Relaxed structures: P42/mnm IrO2(100) on Fm-3m Cu(111)

4 cells of IrO2(100) on 10 of Cu(111), with [010] along [1-21]; the film is strained by −0.1% and −2.2% in the plane and +1.8% along its normal. The learned potential PET-MAD placed the film on the substrate, for up to three pairs of terminations. DFT then relaxed up to 6 Å on each side of the interface, with the rest of the substrate held and the rest of the film rigid, and the same atoms of each slab alone.

The interface (60 Cu, 24 Ir and 48 O atoms), relaxed in r2SCAN+rVV10:
132
Lattice="0 4.3716 0 -12.6197 0 0 0 0 38.4" pbc="T T F"
Cu -11.357 0.724 6.764
Cu -8.833 0.724 6.764
Cu -6.309 0.724 6.764
Cu -3.785 0.724 6.764
Cu -1.261 0.724 6.764
Cu -10.095 2.909 6.764
Cu -7.571 2.909 6.764
Cu -5.047 2.909 6.764
Cu -2.523 2.909 6.764
Cu 0.001 2.909 6.764
Cu -10.096 1.452 8.792
Cu -7.572 1.452 8.792
Cu -5.048 1.452 8.792
Cu -2.524 1.452 8.792
Cu 0 1.452 8.792
Cu -11.358 3.638 8.792
Cu -8.834 3.638 8.792
Cu -6.31 3.638 8.792
Cu -3.786 3.638 8.792
Cu -1.262 3.638 8.792
Cu -12.615 0.002 10.825
Cu -10.091 0.002 10.825
Cu -7.567 0.002 10.825
Cu -5.043 0.002 10.825
Cu -2.519 0.002 10.825
Cu -11.353 2.188 10.825
Cu -8.829 2.188 10.825
Cu -6.305 2.188 10.825
Cu -3.781 2.188 10.825
Cu -1.257 2.188 10.825
Cu -5.043 2.907 12.842
Cu -11.353 0.741 12.885
Cu -8.833 0.734 12.894
Cu -6.31 0.739 12.884
Cu -3.776 0.739 12.884
Cu -1.254 0.734 12.893
Cu -12.611 2.917 12.882
Cu -10.095 2.918 12.882
Cu -7.582 2.907 12.859
Cu -2.504 2.907 12.859
Cu -6.317 3.61 14.838
Cu -3.77 3.61 14.837
Cu -11.353 3.647 14.923
Cu -8.832 3.622 14.917
Cu -1.255 3.622 14.917
Cu -12.618 1.478 14.957
Cu -10.088 1.478 14.957
Cu -7.573 1.473 14.977
Cu -5.043 1.473 14.963
Cu -2.514 1.472 14.977
Cu -5.044 4.209 16.755
Cu -7.535 4.274 16.838
Cu -2.553 4.273 16.838
Cu -10.082 4.365 16.892
Cu -0.006 4.364 16.892
Cu -6.3 2.147 17.136
Cu -3.788 2.147 17.136
Cu -11.354 2.284 17.054
Cu -8.846 2.23 17.192
Cu -1.242 2.23 17.192
O -6.627 0.732 18.489
O -3.464 0.731 18.489
O -9.746 0.891 18.568
O -0.344 0.89 18.568
Ir -5.045 4.069 19.245
Ir -11.355 4.171 19.242
Ir -8.219 4.116 19.261
Ir -1.872 4.115 19.261
O -9.798 3.22 20.036
O -6.636 3.162 20.012
O -3.455 3.162 20.012
O -0.292 3.22 20.036
O -5.045 1.023 20.75
O -11.355 1.047 20.794
O -8.207 1.035 20.78
O -1.884 1.035 20.78
Ir -9.781 1.982 21.534
Ir -6.623 1.957 21.524
Ir -3.467 1.957 21.524
Ir -0.311 1.982 21.534
O -11.355 2.868 22.37
O -8.195 2.862 22.362
O -5.045 2.854 22.353
O -1.897 2.862 22.362
O -9.775 0.678 22.987
O -6.62 0.667 22.984
O -3.471 0.667 22.984
O -0.316 0.678 22.987
Ir -11.355 4.174 23.818
Ir -8.198 4.169 23.816
Ir -5.045 4.165 23.815
Ir -1.892 4.169 23.816
O -9.778 3.313 24.673
O -6.623 3.313 24.673
O -3.468 3.313 24.673
O -0.313 3.313 24.673
O -11.355 1.128 25.235
O -8.2 1.128 25.235
O -5.045 1.128 25.235
O -1.89 1.128 25.235
Ir -9.777 1.978 26.092
Ir -6.622 1.978 26.092
Ir -3.467 1.978 26.092
Ir -0.313 1.978 26.092
O -11.355 2.839 26.95
O -8.2 2.839 26.95
O -5.045 2.839 26.95
O -1.891 2.839 26.95
O -9.777 0.656 27.53
O -6.622 0.656 27.53
O -3.467 0.656 27.53
O -0.312 0.656 27.53
Ir -11.354 4.152 28.389
Ir -8.199 4.152 28.389
Ir -5.044 4.152 28.389
Ir -1.889 4.152 28.389
O -9.777 3.237 29.197
O -6.622 3.237 29.197
O -3.467 3.237 29.197
O -0.312 3.237 29.197
O -11.358 1.084 29.831
O -8.203 1.084 29.831
O -5.048 1.084 29.831
O -1.893 1.084 29.831
Ir -9.781 2.016 30.676
Ir -6.626 2.016 30.676
Ir -3.471 2.016 30.676
Ir -0.316 2.016 30.676
O -11.356 2.567 31.67
O -8.201 2.567 31.67
O -5.047 2.567 31.67
O -1.892 2.567 31.67

The strained slab of P42/mnm IrO2(100) alone (24 Ir and 48 O atoms), relaxed in r2SCAN+rVV10:
72
Lattice="0 4.3716 0 -12.6197 0 0 0 0 26.88" pbc="T T F"
O -9.779 0.524 6.83
O -6.624 0.525 6.83
O -3.469 0.524 6.83
O -0.314 0.524 6.83
Ir -11.356 4.194 7.733
Ir -8.201 4.194 7.733
Ir -5.046 4.194 7.733
Ir -1.891 4.194 7.733
O -9.779 3.248 8.541
O -6.624 3.248 8.541
O -3.469 3.248 8.541
O -0.314 3.248 8.541
O -11.356 1.032 9.24
O -8.201 1.032 9.241
O -5.046 1.032 9.241
O -1.891 1.032 9.241
Ir -9.779 1.979 10.009
Ir -6.624 1.979 10.009
Ir -3.469 1.979 10.009
Ir -0.314 1.979 10.009
O -11.356 2.856 10.855
O -8.201 2.856 10.855
O -5.046 2.856 10.855
O -1.891 2.856 10.855
O -9.778 0.662 11.465
O -6.623 0.662 11.465
O -3.469 0.662 11.465
O -0.314 0.662 11.465
Ir -11.356 4.167 12.304
Ir -8.201 4.167 12.304
Ir -5.046 4.167 12.304
Ir -1.891 4.167 12.304
O -9.778 3.312 13.16
O -6.623 3.312 13.16
O -3.469 3.312 13.16
O -0.314 3.312 13.16
O -11.355 1.126 13.722
O -8.2 1.126 13.722
O -5.045 1.126 13.722
O -1.891 1.126 13.722
Ir -9.778 1.976 14.579
Ir -6.623 1.976 14.579
Ir -3.468 1.976 14.579
Ir -0.313 1.976 14.579
O -11.356 2.837 15.437
O -8.201 2.837 15.437
O -5.046 2.837 15.437
O -1.891 2.837 15.437
O -9.777 0.654 16.017
O -6.622 0.654 16.017
O -3.467 0.654 16.017
O -0.312 0.654 16.017
Ir -11.355 4.151 16.876
Ir -8.2 4.151 16.876
Ir -5.045 4.151 16.876
Ir -1.89 4.151 16.876
O -9.777 3.235 17.684
O -6.622 3.235 17.684
O -3.467 3.235 17.684
O -0.313 3.235 17.684
O -11.358 1.082 18.318
O -8.203 1.082 18.318
O -5.048 1.082 18.318
O -1.894 1.082 18.318
Ir -9.781 2.014 19.163
Ir -6.626 2.014 19.163
Ir -3.471 2.014 19.163
Ir -0.317 2.014 19.163
O -11.357 2.565 20.157
O -8.202 2.565 20.157
O -5.047 2.565 20.157
O -1.892 2.565 20.157
